Relaxed structures from a DFT study of the aqueous cleavage of the Ga-N bond of Ga(OH)2(H2O)-NHGa(OH)2(H2O) (a cluster model of GaN) by HF; 3 further explicit waters

They can include metastable forms and fragments. Learned potentials proposed many of the starting structures.

The reactants' complex (1 F, 2 Ga, 16 H, 1 N and 9 O atoms, singlet), relaxed in B3LYP-D4 in a continuum of water:
29
pbc="F F F"
O 1.701 2.607 0.562
Ga 0.469 1.277 0.861
O -0.761 1.533 2.209
O 1.407 -0.377 1.269
N -0.491 0.866 -0.788
Ga -0.875 -1.06 -1.103
O -0.301 -2.095 0.351
O -1.593 -1.633 -2.703
O -2.789 -0.893 -0.239
F 3.034 -0.869 -0.526
O 1.005 -1.371 -1.946
O -2.685 -0.295 2.306
O 3.391 1.643 -1.411
H 2.163 2.874 1.372
H -0.351 1.762 3.056
H 2.164 -0.555 0.59
H 0.755 -1.136 1.075
H -1.371 1.392 -0.797
H -1.024 -2.311 0.958
H -2.56 -1.659 -2.667
H -2.783 -0.657 0.745
H -3.383 -0.26 -0.674
H 0.058 1.226 -1.576
H 1.835 -1.172 -1.397
H 1.127 -0.931 -2.802
H -1.94 0.372 2.342
H -2.372 -1.06 2.811
H 3.336 0.696 -1.147
H 2.832 2.085 -0.732

The products' complex (1 F, 2 Ga, 16 H, 1 N and 9 O atoms, singlet), relaxed in B3LYP-D4 in a continuum of water:
29
pbc="F F F"
O -1.746 0.996 0.293
Ga -1.919 -0.926 0.289
O -3.563 -1.373 -0.377
O -1.596 -1.52 1.998
N -0.416 -1.535 -0.833
Ga 1.759 1.434 -0.598
O 0.728 0.842 -2.033
O 3.202 0.288 -0.409
O 0.647 1.561 0.884
F 2.34 3.138 -0.952
O 2.057 -1.971 0.687
O 0.799 -0.546 2.72
O -1.74 1.819 -2.193
H -1.869 1.379 -0.632
H -3.718 -0.971 -1.245
H 3.877 0.64 0.19
H -2.34 -1.348 2.596
H -0.681 -2.321 -1.434
H 1.249 0.736 -2.843
H 0.408 -1.825 -0.268
H 0.841 0.884 1.571
H -0.777 1.275 0.564
H -0.08 -0.76 -1.439
H 1.698 -1.575 1.511
H 2.537 -1.216 0.268
H 0.94 -0.511 3.677
H -0.122 -0.899 2.581
H -1.729 2.78 -2.319
H -0.786 1.528 -2.251

An intermediate (1 F, 2 Ga, 16 H, 1 N and 9 O atoms, singlet), relaxed in B3LYP-D4 in a continuum of water:
29
pbc="F F F"
O -1.935 2.699 -1.593
Ga -0.973 1.258 -0.964
O -1.922 -0.347 -0.965
O 0.637 1.192 -1.924
N -0.348 1.434 0.896
Ga 1.035 0.18 1.525
O 2.295 0.555 2.816
O 2.306 1.228 0.153
O 1.333 -1.407 0.433
F -0.179 -0.826 2.598
O 2.041 -1.077 -2.082
O -0.834 -2.677 -0.235
O -2.769 -0.769 1.712
H -2.838 2.706 -1.241
H -2.549 -0.411 -1.7
H 3.161 0.802 -0.017
H 0.667 1.817 -2.664
H 0.012 2.388 1.009
H 2.033 0.157 3.659
H 1.845 1.303 -0.73
H -1.157 1.364 1.52
H 1.694 -1.276 -0.5
H -1.383 -2.997 0.497
H 1.471 -0.269 -2.192
H 1.612 -1.772 -2.604
H -1.285 -1.844 -0.55
H 0.498 -1.964 0.294
H -1.866 -0.834 2.092
H -2.602 -0.613 0.758
